Relaxed surfaces of Ba6NbHfSc2O12Br2 (P4mm)

Miller indices refer to the conventional cell with roughly a = 4.2 Å, c = 23.8 Å. A slab's termination, or an adsorbate's site, needn't be the most stable one. Unless it was free, the lattice is the bulk crystal's, which may come from another functional.

A (001) slab (6 Ba, 2 Br, 1 Hf, 1 Nb, 12 O and 2 Sc atoms, net moment 0.7 μB), relaxed in r2SCAN+rVV10 with the first 14 atoms held:
24
Lattice="4.1644 0 0 0 4.1644 0 0 0 37.128" pbc="T T F"
Ba 0 0 13.128
O 2.082 2.082 13.199
O 2.082 0 15.265
O 0 2.082 15.265
Hf 2.082 2.082 15.302
Ba 0 0 17.224
O 2.082 2.082 17.372
O 0 0 19.86
Ba 2.082 2.082 20.02
Nb 0 0 21.888
O 2.082 0 21.914
O 0 2.082 21.914
O 0 0 23.942
Ba 2.082 2.082 24.008
Br 2.082 2.082 7.857
Ba 0 0 9.245
O 2.082 0 10.946
O 0 2.082 10.946
Sc 2.082 2.082 11.226
Sc 0 0 25.919
O 2.082 0 26.189
O 0 2.082 26.189
Ba 2.082 2.082 27.89
Br 0 0 29.277

A (101) slab (18 Ba, 6 Br, 3 Hf, 3 Nb, 36 O and 6 Sc atoms, net moment 1.5 μB), relaxed in r2SCAN+rVV10 with the first 27 atoms held:
72
Lattice="4.1644 0 0 0 24.0651 0 0 0 27.9189" pbc="T T F"
Ba 2.082 0.295 11.816
Ba 0 13.385 12.002
O 0 2.161 12.144
O 2.082 15.063 12.296
Ba 2.082 4.223 12.506
Ba 0 17.212 12.674
O 0 6.371 12.883
O 2.082 19.317 13.044
Ba 2.082 8.049 13.178
Ba 0 21.246 13.383
Br 2.082 11.703 13.82
O 0 23.842 13.839
Nb 0 1.774 14.19
O 2.082 1.8 14.194
O 0 14.702 14.347
Sc 2.082 14.98 14.396
O 0 3.797 14.545
O 2.082 16.921 14.737
Sc 0 5.745 14.887
O 2.082 6.011 14.934
O 0 18.957 15.095
Hf 2.082 18.993 15.101
Br 0 9.004 15.46
O 2.082 21.032 15.459
Ba 2.082 23.64 15.917
Ba 0 12.664 16.103
O 0 1.44 16.245
Ba 0 14.554 7.702
O 2.082 15.956 8.201
O 0 3.012 8.291
Ba 2.082 4.66 8.559
O 0 6.889 8.741
Ba 0 18.044 8.735
Ba 2.082 8.393 8.796
O 2.082 20.11 8.965
Ba 0 21.915 9.346
Br 2.082 12.614 9.396
O 0 0.438 9.979
Nb 0 2.35 10.016
O 2.082 2.483 10.16
O 0 15.481 10.169
Sc 2.082 15.713 10.275
O 0 4.41 10.563
O 2.082 17.673 10.61
Sc 0 6.383 10.767
O 2.082 6.656 10.761
Br 0 9.623 11.044
O 0 19.703 10.974
Hf 2.082 19.737 10.992
O 2.082 21.781 11.311
O 2.082 14.373 16.363
Ba 2.082 3.633 16.667
Ba 0 16.454 16.872
O 0 5.64 16.994
O 2.082 18.599 17.12
Ba 0 20.521 17.5
Ba 2.082 7.49 17.553
O 0 23.196 17.999
Nb 0 1.191 18.242
Br 2.082 11.292 18.189
O 2.082 1.038 18.256
O 0 14.159 18.314
Sc 2.082 14.316 18.396
O 0 3.026 18.587
O 2.082 16.309 18.686
O 2.082 5.122 18.846
Sc 0 5.083 18.93
Hf 2.082 18.317 19.065
O 0 18.347 19.195
O 2.082 20.427 19.211
Ba 2.082 22.836 19.79
Br 0 7.556 20.016

A (100) slab (18 Ba, 6 Br, 3 Hf, 3 Nb, 36 O and 6 Sc atoms, net moment 1.4 μB), relaxed in r2SCAN+rVV10 with the first 24 atoms held:
72
Lattice="4.1644 0 0 0 23.702 0 0 0 26.2109" pbc="T T F"
O 0 1.237 12.064
Nb 0 3.265 12.064
O 2.082 3.291 12.064
O 0 5.319 12.064
Sc 0 7.297 12.064
O 2.082 7.566 12.064
Br 0 10.605 12.064
Ba 0 14.322 12.064
O 2.082 16.025 12.064
Ba 0 18.207 12.064
O 2.082 20.345 12.064
Ba 0 22.303 12.064
Ba 2.082 1.397 14.147
O 0 3.291 14.147
Ba 2.082 5.385 14.147
O 0 7.566 14.147
Ba 2.082 9.27 14.147
Br 2.082 12.979 14.147
O 0 16.025 14.147
Sc 2.082 16.307 14.147
O 2.082 18.278 14.147
O 0 20.345 14.147
Hf 2.082 20.381 14.147
O 2.082 22.452 14.147
Br 0 10.052 7.381
Ba 0 14.634 7.679
Sc 0 7.185 7.95
O 2.082 16.112 7.883
O 2.082 20.398 7.914
O 0 5.142 7.99
O 2.082 7.326 7.99
Ba 0 18.335 8.018
Ba 0 22.288 7.965
O 0 1.237 8.148
Nb 0 3.196 8.129
O 2.082 3.194 8.075
Br 2.082 13.08 9.703
Ba 2.082 9.296 9.765
Ba 2.082 5.413 9.94
O 0 7.508 9.941
O 0 16.04 9.898
O 2.082 18.285 9.944
O 2.082 22.457 9.937
Ba 2.082 1.356 10.034
Sc 2.082 16.299 9.952
O 0 20.35 9.968
Hf 2.082 20.39 9.956
O 0 3.284 10.055
O 0 1.256 16.246
Nb 0 3.276 16.235
O 2.082 3.305 16.21
O 0 5.357 16.213
O 2.082 20.346 16.21
Ba 0 22.323 16.224
Sc 0 7.355 16.255
O 2.082 7.575 16.301
O 2.082 16.025 16.279
Ba 0 18.198 16.307
Br 0 10.467 16.359
Ba 0 14.243 16.484
O 2.082 22.525 17.965
Ba 2.082 5.351 18.117
Ba 2.082 1.328 18.191
O 0 3.335 18.184
O 2.082 18.383 18.153
Hf 2.082 20.458 18.168
O 0 7.568 18.326
O 0 16.118 18.296
Sc 2.082 16.433 18.256
O 0 20.462 18.296
Ba 2.082 9.137 18.475
Br 2.082 12.839 18.636

A (102) slab (18 Ba, 6 Br, 3 Hf, 3 Nb, 36 O and 6 Sc atoms, net moment 1 μB), relaxed in r2SCAN+rVV10 with the first 28 atoms held:
72
Lattice="4.1644 0 0 0 25.1228 0 0 0 27.2791" pbc="T T F"
Br 2.082 10.174 11.352
Ba 2.082 22.99 11.441
O 2.082 4.377 11.521
O 2.082 17.814 11.829
O 0 24.776 12.069
O 0 13.048 12.361
Br 0 7.244 12.529
Sc 2.082 13.314 12.455
Ba 0 19.661 12.478
Ba 2.082 1.629 12.763
O 2.082 15.173 13.108
O 0 22.148 13.352
O 0 3.687 13.486
Ba 0 10.751 13.761
O 0 17.123 13.793
Hf 2.082 17.158 13.805
Nb 0 24.061 14.024
O 2.082 24.086 14.033
Ba 2.082 5.294 14.051
O 2.082 12.358 14.326
O 2.082 19.111 14.492
O 0 0.876 14.705
Ba 0 14.416 15.049
Br 2.082 8.794 15.28
Sc 0 2.742 15.361
Ba 2.082 21.609 15.37
O 2.082 2.997 15.45
O 2.082 16.433 15.758
O 2.082 19.715 8.133
O 0 1.23 8.39
Br 0 8.833 8.422
O 0 14.357 8.393
Ba 0 21.013 8.528
Sc 2.082 14.782 8.648
Ba 2.082 2.909 8.976
O 2.082 16.543 9.371
O 0 4.925 9.524
O 0 23.568 9.644
Ba 0 12.123 9.72
Ba 2.082 6.678 9.824
Hf 2.082 18.633 9.78
Nb 0 0.3 9.956
O 0 18.635 9.975
O 2.082 0.414 10.206
O 2.082 13.647 10.324
O 2.082 20.502 10.837
O 0 2.191 10.921
Ba 0 16.005 11.065
Sc 0 4.138 11.382
O 0 23.384 15.943
O 0 11.74 16.346
Ba 0 18.357 16.305
Sc 2.082 11.915 16.393
Br 0 5.808 16.503
Ba 2.082 0.269 16.659
O 2.082 13.824 17.203
O 0 20.826 17.343
O 0 2.381 17.524
Hf 2.082 15.954 17.657
O 0 15.7 17.797
Ba 0 9.257 17.909
O 2.082 22.717 17.925
Nb 0 22.801 17.918
Ba 2.082 3.998 18.097
O 2.082 17.907 18.097
O 2.082 11.048 18.248
O 0 24.701 18.45
Ba 0 12.932 18.733
Ba 2.082 20.226 19.083
Sc 0 1.359 19.217
Br 2.082 7.165 19.433
O 2.082 1.744 19.475
